Relaxed surfaces of C10H17 (P-1)

Miller indices refer to the conventional cell with roughly a = 7.8 Å, b = 7.3 Å, c = 8.6 Å, alpha = 66.3°, beta = 95.4°, gamma = 110.3°. A slab's termination, or an adsorbate's site, needn't be the most stable one. Unless it was free, the lattice is the bulk crystal's, which may come from another functional.

A (110) slab (60 C and 102 H atoms), relaxed in r2SCAN+rVV10:
162
Lattice="8.5254 0 0 -5.2239 11.7635 0 0 0 24.0139" pbc="T T F"
H -3.209 9.102 6.434
H 3.163 10.192 6.546
H 3.934 0.877 6.597
H 1.677 2.039 6.608
H -0.556 3.243 6.615
H 0.959 11.423 6.578
H 5.635 4.453 6.691
H -1.587 6.478 7.034
H 4.715 7.577 7.044
H 0.9 0.56 7.131
H 0.574 5.34 7.147
H 2.403 8.731 7.145
H 0.177 9.953 7.124
H -2.054 11.152 7.11
H 7.154 1.789 7.154
H 4.896 2.984 7.297
H 2.717 4.16 7.293
C -3.365 8.528 7.36
C 3.643 0.304 7.487
C 1.382 1.474 7.502
C -0.859 2.69 7.514
C 2.897 9.655 7.466
C 0.666 10.869 7.478
C 5.411 3.9 7.611
C -1.231 7.247 7.721
C 0.942 6.094 7.842
C 3.106 4.931 7.96
C -2.035 8.289 7.996
C 0.107 7.092 8.216
C 4.175 9.313 8.222
C 2.629 1.103 8.295
C 0.379 2.289 8.308
C 6.701 3.533 8.335
C 2.296 5.952 8.295
C 1.916 10.5 8.267
C -0.332 11.698 8.277
C 4.48 4.72 8.501
H 5.382 0.848 8.639
H -3.87 10.236 8.571
H 2.415 11.414 8.615
H 3.102 2.018 8.672
H 0.87 3.191 8.693
H -1.318 4.446 8.67
H -1.671 9.063 8.673
H 4.943 5.679 8.756
H 0.469 7.847 8.913
H 2.67 6.72 8.972
H 3.933 8.739 9.125
H 2.339 0.532 9.188
H 0.072 1.718 9.194
H 1.624 9.956 9.175
H -0.63 11.145 9.178
H 6.45 2.983 9.252
H 4.393 4.185 9.459
H 4.704 2.4 10.509
H 2.617 3.597 10.652
H 0.44 4.851 10.682
H -1.827 6.052 10.702
H 4.448 7.195 10.728
H 2.216 8.39 10.732
H -0.095 9.589 10.765
H 3.349 10.513 11.118
H 1.167 11.638 11.055
H 4.125 0.919 11.217
H -0.348 3.383 11.22
H 5.949 4.563 11.232
H 1.858 2.142 11.256
H 3.665 5.727 11.271
H 1.41 6.938 11.288
H -3.019 9.323 11.288
H -0.844 8.127 11.375
C 4.588 1.879 11.472
C 2.359 3.064 11.576
C 0.143 4.295 11.581
C -2.106 5.484 11.6
C 4.154 6.642 11.631
C 1.916 7.847 11.639
C 6.758 0.641 11.738
C -0.337 9.049 11.689
C -4.807 11.266 11.814
C -2.644 10.097 11.959
C 5.946 1.667 12.054
C 8.108 0.497 12.2
C 3.639 2.715 12.325
C -3.456 11.123 12.276
C 1.386 3.916 12.375
C -0.853 5.122 12.383
C 5.408 6.279 12.414
C 3.159 7.469 12.433
C 0.942 8.7 12.438
C -1.286 9.884 12.542
H 4.146 3.637 12.639
H 6.321 2.441 12.726
H 1.892 4.826 12.725
H -0.364 6.037 12.743
H -2.647 7.2 12.782
H 3.65 8.38 12.794
H 1.443 9.621 12.758
H -0.823 10.844 12.797
H -0.048 1.251 12.896
H 2.134 0.126 12.959
H 3.396 2.175 13.249
H 1.085 3.373 13.282
H -1.146 4.568 13.286
H 5.128 5.712 13.312
H 2.861 6.913 13.332
H 0.685 8.166 13.362
H -1.403 9.364 13.505
H -1.092 7.578 14.555
H 3.931 0.618 14.836
H 1.678 1.808 14.839
H -3.149 8.78 14.762
H 3.229 10.046 14.82
H 0.963 11.231 14.826
H -0.632 3.025 14.889
H 0.631 5.044 15.042
H 2.832 3.916 15.101
H 4.972 2.7 15.341
H -1.641 6.084 15.258
H 4.62 7.318 15.344
H 2.431 8.573 15.321
H 0.2 9.745 15.342
H 0.887 0.349 15.399
H 7.172 1.528 15.443
H -2.081 10.916 15.375
C -1.178 7.044 15.513
C 3.633 0.066 15.737
C 1.385 1.263 15.747
C 1.005 5.811 15.719
C -3.399 8.231 15.679
C 2.922 9.474 15.706
C 0.672 10.661 15.719
C -0.873 2.451 15.792
C 3.194 4.671 15.798
C 5.336 3.474 16.018
C 0.196 6.833 16.054
C 2.359 5.669 16.172
C 4.533 4.517 16.293
C -2.11 7.863 16.403
C 2.636 0.895 16.536
C 0.404 2.108 16.548
C 4.16 9.073 16.499
C 1.919 10.29 16.512
C -0.342 11.459 16.527
C 6.667 3.236 16.654
H 0.584 7.604 16.721
H -1.594 8.779 16.717
H 5.355 0.611 16.904
H 3.124 1.811 16.89
H 0.898 3.033 16.869
H 2.728 6.423 16.867
H -3.853 9.974 16.859
H 2.401 11.203 16.883
H -1.414 4.186 16.97
H 4.889 5.285 16.98
H -2.334 7.311 17.323
H 2.343 0.341 17.436
H 3.858 8.521 17.399
H 1.625 9.725 17.406
H -0.632 10.887 17.417
H 0.139 1.571 17.468
H 6.51 2.661 17.58

A (-121) slab (60 C and 102 H atoms), relaxed in r2SCAN+rVV10:
162
Lattice="10.3298 0 0 -0.8372 11.073 0 0 0 22.9534" pbc="T T F"
H 5.204 9.371 6.445
H 4.774 0.524 6.48
H 3.635 2.783 6.487
H 7.914 4.983 6.54
H 2.544 5.081 6.469
H 6.528 7.145 6.459
H 1.286 7.345 6.467
H 0.091 9.488 6.512
H 10.202 0.61 6.559
H 9.225 2.852 6.578
H 0.093 6.447 7.373
H 1.32 4.377 7.507
C 2.27 4.926 7.52
C 6.283 7.044 7.523
C 0.973 7.098 7.487
C 5.03 9.272 7.524
C 4.625 0.423 7.562
C 10.197 0.596 7.648
H 2.472 2.162 7.643
C 3.438 2.675 7.561
H 6.68 4.261 7.556
C 7.607 4.848 7.585
H 5.319 6.52 7.562
H 4.067 8.752 7.626
C 0.095 9.45 7.601
C 9.176 2.833 7.667
H 2.833 10.97 7.689
H 6.706 0.116 8.027
H 5.495 2.316 8.086
H 4.3 4.562 8.139
C 6.136 8.429 8.145
H 7.09 8.964 8.057
C 4.916 10.657 8.148
C 4.526 1.81 8.184
C 3.326 4.058 8.191
C 7.35 6.21 8.219
C 2.055 6.279 8.189
H 2.995 6.842 8.205
H 8.288 6.78 8.226
C 0.549 8.337 8.205
C 9.632 1.74 8.306
C 8.693 4.076 8.334
C -0.442 10.595 8.281
H 9.551 4.755 8.445
H 1.772 6.127 9.238
H 5.95 8.324 9.221
H 4.768 10.551 9.23
H 4.343 1.717 9.263
H 3.095 3.957 9.259
H 7.078 6.078 9.273
H 0.55 8.297 9.294
H 9.605 1.717 9.395
H 8.369 3.86 9.358
H -0.436 10.575 9.37
H 2.012 1.781 10.043
H 0.777 4.037 10.047
H 7.114 1.901 10.053
H 5.746 3.99 10.066
H 4.607 6.168 10.092
H 9.81 6.263 10.117
H 3.568 8.411 10.11
H 8.607 8.463 10.146
H 2.47 10.64 10.089
H 7.487 10.714 10.111
H 5.98 1.094 11.095
C 1.85 1.717 11.127
C 6.874 1.737 11.109
C 0.642 3.955 11.133
C 5.919 4.06 11.14
C 9.707 6.162 11.205
C 4.792 6.253 11.163
C 8.477 8.388 11.232
C 3.735 8.479 11.185
H 1.311 10.011 11.239
C 2.259 10.558 11.163
C 7.3 10.629 11.189
H 0.882 1.213 11.252
H 10.015 3.432 11.271
H 6.347 10.091 11.278
H 8.765 5.619 11.36
H 7.519 7.871 11.38
H 2.726 3.633 11.573
H 1.481 5.886 11.593
H 3.898 1.414 11.676
H 8.934 1.494 11.714
C 1.768 3.117 11.721
C 0.539 5.343 11.749
H 0.23 8.073 11.682
H 9.363 10.292 11.701
C 2.945 0.876 11.765
C 7.987 0.947 11.791
C 6.511 3.026 11.768
C 5.453 5.252 11.791
C 4.326 7.445 11.813
C 9.603 7.55 11.82
C 3.372 9.768 11.844
C 8.395 9.788 11.826
H 4.265 10.41 11.858
H 2.758 0.791 12.842
H 1.638 3.042 12.808
H 6.678 3.094 12.844
H 0.435 5.242 12.836
H 7.775 0.865 12.864
H 5.638 5.337 12.861
H 4.499 7.515 12.887
H 9.468 7.468 12.906
H 3.131 9.604 12.901
H 8.234 9.724 12.91
H 0.352 0.93 13.584
H 1.876 7.645 13.595
H 0.641 9.788 13.559
H 5.477 0.954 13.723
H 4.295 3.181 13.733
H 9.695 3.208 13.659
H 3.167 5.427 13.68
H 8.473 5.377 13.715
H 7.15 7.548 13.695
H 5.902 9.788 13.691
H 0.695 6.75 14.509
C 1.553 7.429 14.619
C 0.613 9.765 14.647
C 0.357 0.91 14.672
C 9.696 3.167 14.749
H 1.957 4.725 14.728
H 7.251 4.663 14.748
C 2.895 5.294 14.735
C 5.329 0.848 14.806
C 4.109 3.076 14.809
C 8.19 5.226 14.764
H 5.945 6.943 14.815
C 6.919 7.446 14.763
C 5.72 9.695 14.769
H 4.377 0.316 14.927
H 3.155 2.541 14.897
H 4.75 9.189 14.867
H 7.412 0.535 15.265
H 6.178 2.753 15.327
C 1.07 8.672 15.287
H 7.773 9.343 15.311
C 0.048 10.909 15.306
C 6.457 0.009 15.391
C 10.15 2.055 15.353
C 5.216 2.233 15.43
C 3.963 4.461 15.43
H 4.926 4.985 15.391
C 7.975 6.578 15.433
C 2.638 6.657 15.368
H 8.925 7.128 15.447
H 3.565 7.243 15.397
C 6.807 8.83 15.392
C 9.272 4.407 15.466
H -0.177 5.058 15.58
H 10.154 2.016 16.442
H 2.331 6.522 16.413
H 1.02 8.653 16.376
H 0.044 10.895 16.395
H 5.042 2.134 16.508
H 8.959 4.16 16.487
H 3.717 4.36 16.495
H 7.701 6.424 16.484
H 6.61 8.722 16.467
H 5.471 10.981 16.474
